Relaxed point defects in MgSe2 (Pa-3)

Each is one defect in a periodic cell, named by the atoms that it adds and removes. Nearby atoms may have rearranged, and its site needn't be the most stable one. Unless it was free, the lattice is the bulk crystal's, which may come from another functional.

Se in place of one Mg atom (Mg15Se33, charge -4), loosely relaxed in r2SCAN:
48
Lattice="6.4743 -6.4743 -6.4743 6.4743 6.4743 -6.4743 6.4743 -6.4743 6.4743" pbc="T T T"
Se 13.593 -0.719 -10.345
Mg 12.935 -3.187 -9.686
Mg 9.686 0.194 -9.385
Se 10.401 -2.514 -8.96
Se 13.655 -2.606 -7.156
Se 7.383 3.403 -7.213
Se 7.179 -2.493 -7.136
Se 8.804 1.057 -7.054
Mg 12.867 -0.112 -6.399
Mg 9.721 -3.344 -6.348
Se 10.455 -7.139 -5.767
Se 12.333 -4.049 -5.795
Se 10.468 -0.917 -5.819
Se 5.734 2.535 -5.727
Se 16.374 -7.219 -5.548
Se 13.998 -7.045 -4.123
Se 7.157 -0.634 -4.028
Se 9.039 -3.906 -3.912
Se 15.49 -3.851 -3.922
Se 9.016 2.559 -3.862
Mg 6.592 -3.243 -3.355
Mg 9.732 -0.095 -3.427
Mg 13.14 -9.375 -3.255
Mg 9.596 -6.348 -3.231
Mg 12.844 -3.43 -3.22
Mg 3.259 -0.001 -3.188
Se 5.795 0.702 -2.595
Se 10.413 -8.959 -2.549
Se 5.806 -5.76 -2.5
Se 12.028 -5.84 -2.481
Se 3.977 -2.542 -2.524
Se 10.706 -2.248 -2.254
Se 7.126 -2.51 -0.908
Se 12.178 -0.803 -0.805
Se 2.616 0.656 -0.719
Se 9.033 0.73 -0.738
Se 8.915 -5.798 -0.608
Mg 12.836 -6.415 -0.077
Mg 9.543 -3.222 -0.091
Mg 6.556 -0.091 -0.11
Mg 9.762 -9.701 -0.01
Mg 3.548 -3.254 0.188
Se 12.235 -10.362 0.638
Se 10.347 -7.167 0.712
Se 5.909 -4.09 1.028
Se 7.213 -7.177 2.559
Se 9.101 -3.922 2.555
Se 5.715 -5.504 3.376

Se in place of one Mg atom (Mg15Se33, charge -1, atomic moments summing to 0.6 μB), loosely relaxed in r2SCAN:
48
Lattice="6.4743 -6.4743 -6.4743 6.4743 6.4743 -6.4743 6.4743 -6.4743 6.4743" pbc="T T T"
Se 13.617 -0.711 -10.403
Mg 12.967 -3.192 -9.717
Mg 9.704 0.083 -9.539
Se 10.406 -2.535 -9.009
Se 13.659 -2.587 -7.177
Se 7.326 3.688 -7.173
Se 15.397 -5.78 -7.094
Se 7.17 -2.509 -7.143
Se 9.037 0.724 -7.066
Mg 12.886 -6.461 -6.475
Mg 12.965 -0.04 -6.543
Mg 9.677 -3.321 -6.441
Se 10.41 -7.154 -5.787
Se 12.262 -3.904 -5.766
Se 10.421 -0.748 -5.796
Se 5.809 2.52 -5.781
Se 16.486 -7.233 -5.555
Se 13.668 -7.053 -3.903
Se 9.051 -3.904 -3.895
Se 15.519 -3.904 -3.895
Se 7.175 -0.683 -3.907
Se 9.07 2.526 -3.888
Mg 9.63 -6.454 -3.271
Mg 6.517 -3.271 -3.294
Mg 9.695 -0.02 -3.256
Mg 13.053 -9.538 -3.238
Mg 12.947 -3.276 -3.216
Mg 3.285 0.003 -3.192
Se 5.793 0.714 -2.562
Se 10.446 -9.031 -2.538
Se 5.808 -5.796 -2.541
Se 12.182 -5.791 -2.514
Se 3.953 -2.55 -2.516
Se 10.502 -2.395 -2.427
Se 12.014 -0.471 -0.833
Se 9.051 -5.78 -0.682
Se 7.142 -2.546 -0.712
Se 2.576 0.669 -0.716
Mg 9.762 -9.711 0.025
Mg 12.938 -6.484 0.009
Mg 9.684 -3.262 -0.01
Mg 3.359 -3.24 0.073
Se 12.252 -10.342 0.687
Se 10.411 -7.17 0.692
Se 5.85 -3.936 0.72
Se 7.284 -7.216 2.404
Se 9.056 -3.926 2.56
Se 5.888 -5.709 3.583

Se in place of one Mg atom (Mg15Se33, charge -3, atomic moments summing to 0.6 μB), loosely relaxed in r2SCAN:
48
Lattice="6.4743 -6.4743 -6.4743 6.4743 6.4743 -6.4743 6.4743 -6.4743 6.4743" pbc="T T T"
Se 13.595 -0.72 -10.393
Mg 12.944 -3.193 -9.719
Mg 9.684 0.12 -9.489
Se 10.395 -2.535 -8.995
Se 7.489 3.402 -7.258
Se 13.631 -2.579 -7.185
Se 15.388 -5.732 -7.084
Se 9.032 0.777 -7
Mg 12.904 -0.025 -6.476
Mg 9.66 -3.353 -6.407
Se 12.271 -3.943 -5.777
Se 10.41 -0.857 -5.786
Se 5.815 2.567 -5.79
Se 16.343 -7.214 -5.493
Se 7.18 -0.63 -3.98
Se 13.698 -7.019 -3.9
Se 9.079 -3.903 -3.903
Se 15.531 -3.894 -3.92
Se 9.027 2.534 -3.85
Mg 13.031 -9.525 -3.271
Mg 9.588 -6.404 -3.279
Mg 6.602 -3.241 -3.298
Mg 9.697 -0.028 -3.272
Mg 12.947 -3.291 -3.236
Mg 3.289 -0.023 -3.22
Se 5.781 0.717 -2.599
Se 10.411 -8.998 -2.532
Se 5.806 -5.783 -2.53
Se 12.101 -5.806 -2.511
Se 3.981 -2.567 -2.513
Se 10.665 -2.257 -2.302
Se 7.203 -2.44 -0.877
Se 12.046 -0.491 -0.912
Se 13.628 -8.983 -0.691
Se 9.014 -5.758 -0.666
Se 2.595 0.649 -0.745
Mg 9.75 -9.702 0.01
Mg 12.923 -6.421 -0.029
Mg 9.593 -3.188 -0.046
Mg 6.46 -0.045 -0.047
Mg 3.466 -3.281 0.152
Se 12.24 -10.316 0.698
Se 10.41 -7.165 0.663
Se 3.946 -0.684 0.683
Se 5.788 -4.085 0.922
Se 7.329 -7.238 2.389
Se 9.057 -3.924 2.552
Se 5.863 -5.756 3.613

Se in place of one Mg atom (Mg35Se73, charge +2), relaxed in r2SCAN:
108
Lattice="0 -6.4743 -12.9485 -12.9485 0 6.4743 -6.4743 12.9485 0" pbc="T T T"
Se -3.9 -3.92 -10.424
Se -5.786 -0.684 -10.405
Se -3.943 2.574 -10.398
Se -5.812 5.814 -10.382
Mg -6.467 -3.228 -9.72
Mg -3.243 0.009 -9.705
Mg -6.497 3.179 -9.669
Mg -9.753 6.496 -9.648
Se -7.148 -5.78 -9.017
Se -9.032 -2.57 -9.005
Se -2.531 -2.553 -9.041
Se -7.169 0.661 -9.016
Se -9.03 3.949 -9.037
Se -7.168 7.195 -9.046
Se -12.233 -2.57 -7.171
Se -5.786 -2.554 -7.169
Se -10.402 0.69 -7.165
Se -3.918 0.687 -7.16
Se -12.266 3.936 -7.164
Se -5.783 3.935 -7.164
Se -10.375 -5.807 -7.145
Se -10.397 7.176 -7.14
Mg -3.242 -3.226 -6.48
Mg -12.942 0.032 -6.471
Mg -6.466 0.002 -6.474
Mg -16.125 3.196 -6.452
Mg -9.719 3.247 -6.474
Mg -3.237 3.238 -6.474
Mg -12.922 6.477 -6.468
Mg -9.673 -3.168 -6.428
Mg -6.465 6.467 -6.442
Se -13.619 -3.9 -5.808
Se -7.159 -3.93 -5.796
Se -15.49 -0.672 -5.782
Se -2.54 -0.682 -5.788
Se -9.012 -0.646 -5.776
Se -13.615 2.561 -5.771
Se -7.165 2.556 -5.805
Se -15.518 5.781 -5.761
Se -9.01 5.797 -5.793
Se -7.174 9.014 -5.816
Se -10.386 -3.909 -3.919
Se -12.27 -0.68 -3.937
Se -5.82 -0.699 -3.931
Se -3.91 2.529 -3.918
Se -10.396 2.559 -3.93
Se -12.262 5.786 -3.929
Se -5.777 5.784 -3.906
Se -10.397 9.013 -3.937
Mg -3.3 -0.048 -3.271
Mg -6.485 3.233 -3.25
Mg -6.523 9.671 -3.294
Mg -12.899 -3.196 -3.18
Mg -6.474 -3.237 -3.237
Mg -9.716 0.018 -3.23
Mg -12.937 3.243 -3.223
Mg -16.123 6.524 -3.203
Mg -9.707 6.457 -3.243
Se -13.645 0.692 -2.568
Se -15.512 3.947 -2.555
Se -9.036 10.384 -2.555
Se -9.026 -2.538 -2.536
Se -7.16 0.69 -2.544
Se -9.027 3.916 -2.543
Se -13.603 7.175 -2.543
Se -7.153 7.156 -2.536
Se -12.248 -2.539 -0.657
Se -10.413 0.679 -0.681
Se -3.904 0.695 -0.713
Se -12.258 3.92 -0.669
Se -5.808 3.915 -0.702
Se -10.41 7.121 -0.697
Se -3.933 7.148 -0.692
Se -16.883 7.158 -0.686
Se -12.264 10.406 -0.677
Se -5.803 10.375 -0.666
Mg -12.957 0.009 -0.032
Mg -6.5 -0.001 -0.005
Se -0.001 0 0
Mg -9.704 3.229 0.001
Mg -3.297 3.28 -0.022
Mg -6.48 6.445 -0.002
Mg -12.957 6.473 0.001
Mg -9.75 9.643 -0.046
Mg -16.181 9.702 0.007
Se -9.025 -0.701 0.667
Se -13.639 2.541 0.69
Se -7.156 2.54 0.69
Se -15.505 5.789 0.686
Se -9.02 5.786 0.692
Se -13.637 9.03 0.695
Se -7.19 9.047 0.698
Se -9.048 12.283 0.672
Se -12.253 5.815 2.543
Se -10.39 9.046 2.531
Se -12.274 12.257 2.543
Se -12.253 -0.719 2.572
Se -10.392 2.526 2.564
Se -16.891 9.029 2.568
Mg -9.669 -0.02 3.176
Mg -12.925 3.298 3.195
Mg -16.179 6.468 3.232
Mg -9.711 6.475 3.237
Mg -12.955 9.705 3.246
Se -13.61 0.663 3.908
Se -15.48 3.902 3.925
Se -13.636 7.161 3.931
Se -15.522 10.396 3.951
